Relaxed point defects in SeBi2S2 (R-3m)

Each is one defect in a periodic cell, named by the atoms that it adds and removes. Nearby atoms may have rearranged, and its site needn't be the most stable one. Unless it was free, the lattice is the bulk crystal's, which may come from another functional.

Pb in place of one Bi atom (Bi19PbS20Se10, charge +1), relaxed in r2SCAN+rVV10:
50
Lattice="-10.163 3.5206 0 -4.0652 -4.6941 -9.4848 -6.0978 -5.8676 9.4848" pbc="T T T"
Bi -12.22 -2.4 -7.514
Bi -8.075 -2.383 -7.495
S -12.169 -0.033 -6.161
S -14.238 -3.562 -6.081
S -10.144 -3.512 -6.13
S -6.067 -3.5 -6.116
S -16.243 -4.726 -3.372
S -12.143 -4.665 -3.369
S -14.244 -1.184 -3.386
S -10.185 -1.164 -3.375
S -6.091 -1.155 -3.411
S -8.142 -4.651 -3.347
Bi -18.277 -5.932 -2.036
Bi -14.176 -5.837 -1.984
Bi -12.224 -2.297 -1.994
Bi -8.098 -2.314 -1.968
Bi -10.183 1.14 -1.951
Bi -6.11 -5.895 -1.933
Bi -10.135 -5.734 -1.924
Bi -4.105 -2.409 -1.924
Se -14.231 -3.571 -0.068
Se -10.132 -3.646 -0.073
Se -12.177 -7.063 -0.028
Se -8.122 -7.03 -0.003
Se -6.151 -3.515 -0.01
Se -12.21 0.003 -0.016
Se -8.119 0.014 -0.025
Se -4.047 -0.001 -0.003
Se -16.285 -6.916 0.056
Bi -10.138 -8.201 1.902
Bi -16.274 -4.817 1.891
Bi -12.207 -4.699 1.963
Bi -6.048 -1.171 1.976
Bi -2.024 -1.157 1.96
Bi -10.191 -1.147 2.001
Bi -8.122 -4.62 2.107
Pb -14.204 -1.144 2.11
S -14.261 -5.882 3.344
S -10.182 -5.853 3.348
S -12.039 -2.402 3.401
S -8.158 -2.278 3.382
S -4.007 -2.199 3.399
S -6.183 -5.301 4.028
S -6.171 -4.019 5.633
S -8.212 -7.13 6.123
S -10.157 -3.597 6.111
S -14.177 -3.548 6.105
Bi -12.175 -4.753 7.46
Bi -8.196 -4.82 7.466
Se -16.222 -2.347 9.464

Pb in place of one Bi atom (Bi19PbS20Se10, charge +3), relaxed in r2SCAN+rVV10:
50
Lattice="-10.163 3.5206 0 -4.0652 -4.6941 -9.4848 -6.0978 -5.8676 9.4848" pbc="T T T"
Bi -8.118 -2.442 -7.504
Bi -12.134 -2.275 -7.506
S -10.156 -3.49 -6.078
S -6.039 -3.513 -6.097
S -14.174 -3.444 -6.102
S -12.126 0.042 -6.113
S -14.181 -1.22 -3.452
S -16.241 -4.671 -3.409
S -12.187 -4.71 -3.42
S -8.133 -4.661 -3.389
S -10.149 -1.202 -3.409
S -6.073 -1.221 -3.417
Bi -12.233 -2.369 -2.064
Bi -6.074 -5.862 -2.009
Bi -14.236 -5.81 -1.994
Bi -10.15 -5.833 -2.013
Bi -4.072 -2.382 -2.046
Bi -8.128 -2.337 -2.028
Bi -10.267 1.11 -1.993
Bi -18.264 -5.688 -1.879
Se -12.067 0.068 -0.172
Se -20.285 -7.008 -0.054
Se -14.205 -3.559 -0.101
Se -4.053 -0.034 -0.1
Se -16.247 -7.093 -0.048
Se -8.081 -6.977 0.021
Se -6.051 -3.529 0.028
Se -12.186 -6.938 0.091
Se -10.087 -3.544 0.121
Se -8.24 -0.023 0.102
Pb -14.149 -0.929 1.739
Bi -16.206 -4.802 1.889
Bi -12.284 -4.847 1.935
Bi -8.267 -4.564 1.915
Bi -10.036 -1.012 1.922
Bi -10.111 -8.222 1.956
Bi -6.027 -1.121 2.016
Bi -1.957 -1.112 2.008
S -14.24 -6.017 3.343
S -10.208 -5.848 3.316
S -8.144 -2.25 3.344
S -4.018 -2.196 3.367
S -15.87 -2.54 3.52
S -13.924 -2.738 4.168
S -8.125 -7.029 6.056
S -10.149 -3.595 6.061
S -6.071 -3.488 6.078
S -14.089 -3.377 6.093
Bi -8.05 -4.721 7.449
Bi -11.954 -4.765 7.522

Pb in place of one Bi atom (Bi37PbS38Se19, charge -1), relaxed in r2SCAN+rVV10:
95
Lattice="6.0978 8.2146 9.4848 4.0652 -9.3881 9.4848 10.163 -1.1735 -9.4848" pbc="T T T"
S 12.194 -4.695 -3.357
S 6.102 -1.173 -3.358
S 10.163 -1.178 -3.356
S 12.197 2.339 -3.358
Bi 6.109 1.168 -1.95
Bi 10.162 -5.858 -1.949
Bi 8.139 -2.342 -1.941
Bi 12.187 -2.346 -1.942
Bi 10.167 1.16 -1.942
Bi 14.219 1.162 -1.95
Se 12.193 -7.062 -0.002
Se 10.165 -3.551 -0.016
Se 6.098 -3.527 0.006
Se 14.239 -3.525 0.004
Se 4.056 0.012 -0.002
Se 8.109 0.013 -0.012
Se 12.226 0.012 -0.014
Se 10.165 3.524 0.006
Se 14.252 3.522 -0.002
Bi 10.169 -8.199 1.968
Bi 14.237 -8.223 1.96
Bi 8.121 -4.678 1.997
Bi 12.217 -4.676 2
Bi 2.033 -1.174 1.96
Bi 6.115 -1.198 2
Bi 14.228 -1.201 1.998
Bi 4.088 2.336 1.968
Bi 12.178 2.346 1.998
Bi 16.252 2.334 1.967
Bi 8.163 2.35 1.999
Bi 14.239 5.87 1.96
Pb 10.169 -1.179 2.075
S 12.201 -9.384 3.367
S 6.089 -5.883 3.374
S 10.169 -5.856 3.385
S 14.249 -5.885 3.371
S 4.049 -2.354 3.37
S 7.996 -2.431 3.437
S 12.344 -2.427 3.437
S 16.287 -2.355 3.375
S 2.044 1.171 3.367
S 6.117 1.167 3.384
S 14.223 1.165 3.384
S 10.169 1.33 3.435
S 8.13 4.714 3.376
S 12.208 4.715 3.37
S 16.263 4.688 3.366
S 4.056 -7.042 6.106
S 8.114 -7.032 6.11
S 12.201 -7.047 6.124
S 6.07 -3.53 6.124
S 10.166 -3.517 6.108
S 14.251 -3.549 6.125
S 18.295 -3.536 6.105
S 4.063 -0.007 6.123
S 8.138 -0.007 6.108
S 12.192 -0.008 6.108
S 16.26 -0.026 6.112
S 6.119 3.527 6.112
S 10.177 3.546 6.123
S 14.23 3.523 6.125
S 8.143 7.044 6.105
Bi 6.102 -8.218 7.51
Bi 4.056 -4.705 7.522
Bi 8.13 -4.703 7.511
Bi 12.198 -4.699 7.514
Bi 16.275 -4.702 7.524
Bi 6.097 -1.175 7.514
Bi 10.165 -1.176 7.52
Bi 14.237 -1.175 7.512
Bi 18.294 -1.175 7.511
Bi 12.198 2.346 7.513
Bi 8.128 2.35 7.51
Bi 6.098 5.865 7.51
Bi 10.164 5.879 7.523
Se 6.108 -5.87 9.487
Se 10.156 -5.859 9.475
Se 12.198 -2.355 9.483
Se 8.13 -2.346 9.483
Se 16.261 -2.346 9.489
Se 6.119 1.176 9.473
Se 10.172 1.173 9.483
Se 14.228 1.155 9.474
Se 8.132 4.687 9.487
Se 6.102 8.213 9.478
Bi 10.172 -3.521 11.444
Bi 8.138 -0.007 11.444
Bi 12.199 -0.001 11.445
Bi 6.119 -3.532 11.456
Bi 14.233 -3.508 11.459
Bi 10.157 3.51 11.458
S 8.148 -4.699 12.858
S 10.169 -1.175 12.852
S 14.232 -1.163 12.859
S 8.127 2.338 12.857

Pb in place of one Bi atom (Bi37PbS38Se19, atomic moments summing to 0.7 μB), relaxed in r2SCAN+rVV10:
95
Lattice="6.0978 8.2146 9.4848 4.0652 -9.3881 9.4848 10.163 -1.1735 -9.4848" pbc="T T T"
S 12.196 -4.693 -3.364
S 6.101 -1.179 -3.361
S 10.162 -1.175 -3.362
S 12.195 2.346 -3.365
Bi 10.162 -5.859 -1.957
Bi 12.192 -2.345 -1.951
Bi 6.106 1.168 -1.954
Bi 10.161 1.17 -1.952
Bi 14.218 1.168 -1.955
Bi 8.136 -2.346 -1.948
Se 12.201 -7.044 0.001
Se 6.096 -3.524 0.007
Se 10.166 -3.534 0.001
Se 14.232 -3.524 0.007
Se 0.001 -0.002 0.002
Se 4.062 -0.003 -0.001
Se 8.127 0.006 -0.001
Se 12.206 0.004 0.001
Se 10.166 3.526 0.002
Se 14.228 3.524 -0.002
Bi 10.168 -8.213 1.971
Bi 14.232 -8.219 1.968
Bi 8.131 -4.691 1.98
Bi 12.205 -4.693 1.982
Bi 2.033 -1.173 1.968
Bi 6.101 -1.179 1.979
Pb 10.167 -1.173 2.042
Bi 14.232 -1.18 1.982
Bi 4.071 2.345 1.972
Bi 12.194 2.349 1.978
Bi 16.262 2.343 1.973
Bi 8.139 2.35 1.975
Bi 14.234 5.867 1.967
S 12.198 -9.389 3.374
S 6.099 -5.869 3.377
S 10.166 -5.869 3.381
S 14.233 -5.872 3.379
S 8.083 -2.374 3.409
S 12.25 -2.375 3.41
S 4.065 -2.345 3.376
S 16.267 -2.349 3.379
S 2.038 1.175 3.375
S 6.103 1.176 3.378
S 10.163 1.234 3.408
S 14.229 1.175 3.382
S 8.131 4.697 3.377
S 12.2 4.696 3.375
S 16.264 4.691 3.375
S 4.061 -7.041 6.112
S 8.125 -7.04 6.117
S 12.196 -7.047 6.121
S 6.097 -3.521 6.108
S 10.161 -3.521 6.115
S 14.224 -3.522 6.111
S 18.294 -3.522 6.111
S 4.062 -0.001 6.122
S 8.13 -0.002 6.117
S 12.194 -0.002 6.117
S 16.261 -0.011 6.114
S 6.101 3.521 6.114
S 10.166 3.515 6.112
S 14.229 3.523 6.122
S 8.134 7.038 6.114
Bi 6.099 -8.214 7.518
Bi 4.064 -4.695 7.518
Bi 8.129 -4.699 7.517
Bi 12.193 -4.695 7.52
Bi 16.261 -4.693 7.516
Bi 6.096 -1.175 7.522
Bi 10.161 -1.174 7.525
Bi 14.23 -1.171 7.517
Bi 18.291 -1.173 7.518
Bi 8.125 2.348 7.518
Bi 12.196 2.347 7.522
Bi 6.096 5.865 7.517
Bi 10.162 5.867 7.52
Se 6.099 -5.87 9.488
Se 10.162 -5.866 9.483
Se 12.196 -2.35 9.488
Se 8.13 -2.347 9.49
Se 16.262 -2.348 9.488
Se 6.103 1.173 9.486
Se 10.165 1.174 9.49
Se 14.23 1.17 9.487
Se 8.129 4.694 9.488
Bi 6.102 -3.524 11.456
Bi 10.165 -3.521 11.454
Bi 14.231 -3.519 11.455
Bi 8.135 -0.001 11.455
Bi 12.199 -0.002 11.454
Bi 10.164 3.52 11.455
S 8.134 -4.695 12.861
S 10.167 -1.174 12.86
S 14.233 -1.171 12.861
S 8.131 2.347 12.861

Pb in place of one Bi atom (Bi37PbS38Se19, charge +2, atomic moments summing to 0.7 μB), relaxed in r2SCAN+rVV10:
95
Lattice="6.0978 8.2146 9.4848 4.0652 -9.3881 9.4848 10.163 -1.1735 -9.4848" pbc="T T T"
S 12.156 -4.704 -3.387
S 6.123 -1.152 -3.39
S 10.144 -1.175 -3.379
S 12.188 2.331 -3.364
Bi 10.149 -5.824 -1.974
Bi 12.143 -2.355 -1.97
Bi 6.124 1.171 -1.951
Bi 8.128 -2.34 -1.933
Bi 10.152 1.151 -1.949
Bi 14.218 1.153 -1.946
Se 14.257 -3.516 -0.06
Se 12.164 -7.059 0.019
Se 6.097 -3.521 0.005
Se 10.149 -3.53 0.01
Se 8.119 0.008 0.02
Se 12.161 -0.009 0.034
Se 10.163 3.516 0.006
Se 14.248 3.528 -0.037
Se 4.09 -0.019 0.05
Bi 8.133 -4.85 1.882
Bi 4.035 2.387 1.95
Bi 10.186 -8.279 2.002
Bi 14.198 -8.202 1.956
Bi 12.185 -4.687 1.986
Bi 14.242 -1.17 1.976
Bi 2.003 -1.13 2.023
Bi 6.03 -1.064 2.035
Bi 16.249 2.304 1.976
Bi 8.159 2.377 1.964
Bi 12.213 2.372 1.954
Bi 14.238 5.855 1.95
Pb 10.178 -1.099 2.114
S 12.214 -9.411 3.389
S 6.103 -5.897 3.359
S 10.17 -5.887 3.357
S 14.223 -5.868 3.37
S 12.284 -2.368 3.405
S 4.034 -2.324 3.368
S 16.269 -2.342 3.372
S 2.015 1.157 3.385
S 6.039 1.234 3.374
S 14.237 1.172 3.386
S 10.208 1.327 3.403
S 8.115 4.714 3.364
S 12.188 4.717 3.375
S 16.249 4.674 3.372
S 8.049 -1.842 4.003
S 8.102 -0.525 5.552
S 4.057 -7.07 6.097
S 8.132 -7.052 6.119
S 12.193 -7.053 6.102
S 6.01 -3.589 6.113
S 10.208 -3.569 6.11
S 14.237 -3.511 6.089
S 18.261 -3.509 6.082
S 4.021 -0.034 6.114
S 12.209 -0.02 6.106
S 16.258 0.001 6.1
S 6.087 3.542 6.129
S 14.215 3.539 6.124
S 10.156 3.566 6.118
S 8.144 7.069 6.092
Bi 14.246 -1.219 7.44
Bi 6.082 -8.206 7.497
Bi 4.001 -4.744 7.527
Bi 8.115 -4.728 7.533
Bi 12.211 -4.739 7.522
Bi 16.28 -4.721 7.515
Bi 6.008 -1.286 7.469
Bi 10.224 -1.275 7.47
Bi 18.267 -1.173 7.52
Bi 12.162 2.381 7.528
Bi 6.064 5.922 7.473
Bi 10.2 5.923 7.481
Bi 8.112 2.504 7.577
Se 12.154 -2.325 9.432
Se 8.13 4.604 9.368
Se 6.081 -5.856 9.469
Se 10.147 -5.86 9.47
Se 8.115 -2.347 9.456
Se 16.247 -2.346 9.485
Se 6.11 1.158 9.452
Se 10.161 1.175 9.483
Se 6.097 8.21 9.477
Se 14.213 1.255 9.599
Bi 6.101 -3.505 11.448
Bi 10.14 -3.521 11.438
Bi 8.124 -0.001 11.427
Bi 10.185 3.49 11.434
Bi 14.24 -3.528 11.471
Bi 12.145 -0.051 11.488
S 8.13 2.336 12.845
S 8.12 -4.685 12.863
S 10.129 -1.195 12.878
S 14.215 -1.199 12.875
